Relaxed structures: HfTa2Te6

Hydrostatic pressure was applied to HfTa2Te6. The atoms and the lattice relaxed at each pressure.

HfTa2Te6 (C2/m), relaxed in rev-vdW-DF2 (VASP):
{"group": "C2/m", "cell": {"a": 14.939, "b": 3.739, "c": 9.45, "beta": 110.21}, "sites": [["Hf", "2a", 0, 0, 0], ["Ta", "4i", 0.1788, 0.5, 0.3555], ["Te", "4i", 0.0291, 0, 0.3163], ["Te", "4i", 0.1493, 0.5, 0.0348], ["Te", "4i", 0.1831, 0.5, 0.6503]]}

HfTa2Te6 (C2/m), at 1 GPa, relaxed in r2SCAN+D3(BJ) (VASP):
{"group": "C2/m", "cell": {"a": 14.797, "b": 3.741, "c": 9.388, "beta": 109.7}, "sites": [["Hf", "2a", 0, 0, 0], ["Ta", "4i", 0.1783, 0.5, 0.3549], ["Te", "4i", 0.0291, 0, 0.316], ["Te", "4i", 0.1487, 0.5, 0.0345], ["Te", "4i", 0.1837, 0.5, 0.6498]]}

HfTa2Te6 (C2/m), at 1 GPa, relaxed in rev-vdW-DF2 (VASP):
{"group": "C2/m", "cell": {"a": 14.745, "b": 3.716, "c": 9.346, "beta": 109.69}, "sites": [["Hf", "2a", 0, 0, 0], ["Ta", "4i", 0.1791, 0.5, 0.3559], ["Te", "4i", 0.0279, 0, 0.3177], ["Te", "4i", 0.1506, 0.5, 0.0333], ["Te", "4i", 0.1812, 0.5, 0.6522]]}

HfTa2Te6 (C2/m), at 2 GPa, relaxed in r2SCAN+D3(BJ) (VASP):
{"group": "C2/m", "cell": {"a": 14.627, "b": 3.72, "c": 9.296, "beta": 109.25}, "sites": [["Hf", "2a", 0, 0, 0], ["Ta", "4i", 0.1786, 0.5, 0.3552], ["Te", "4i", 0.028, 0, 0.3172], ["Te", "4i", 0.1499, 0.5, 0.0332], ["Te", "4i", 0.1821, 0.5, 0.6513]]}

HfTa2Te6 (C2/m), at 2 GPa, relaxed in rev-vdW-DF2 (VASP):
{"group": "C2/m", "cell": {"a": 14.608, "b": 3.696, "c": 9.268, "beta": 109.41}, "sites": [["Hf", "2a", 0, 0, 0], ["Ta", "4i", 0.1792, 0.5, 0.3557], ["Te", "4i", 0.0268, 0, 0.3186], ["Te", "4i", 0.1516, 0.5, 0.032], ["Te", "4i", 0.18, 0.5, 0.6534]]}

HfTa2Te6 (C2/m), at 3 GPa, relaxed in r2SCAN+D3(BJ) (VASP):
{"group": "C2/m", "cell": {"a": 14.492, "b": 3.7, "c": 9.219, "beta": 108.96}, "sites": [["Hf", "2a", 0, 0, 0], ["Ta", "4i", 0.1786, 0.5, 0.3549], ["Te", "4i", 0.027, 0, 0.3181], ["Te", "4i", 0.1508, 0.5, 0.0319], ["Te", "4i", 0.1808, 0.5, 0.6524]]}

HfTa2Te6 (C2/m), at 3 GPa, relaxed in rev-vdW-DF2 (VASP):
{"group": "C2/m", "cell": {"a": 14.501, "b": 3.677, "c": 9.201, "beta": 109.24}, "sites": [["Hf", "2a", 0, 0, 0], ["Ta", "4i", 0.1791, 0.5, 0.3554], ["Te", "4i", 0.0259, 0, 0.3194], ["Te", "4i", 0.1523, 0.5, 0.0309], ["Te", "4i", 0.179, 0.5, 0.6543]]}
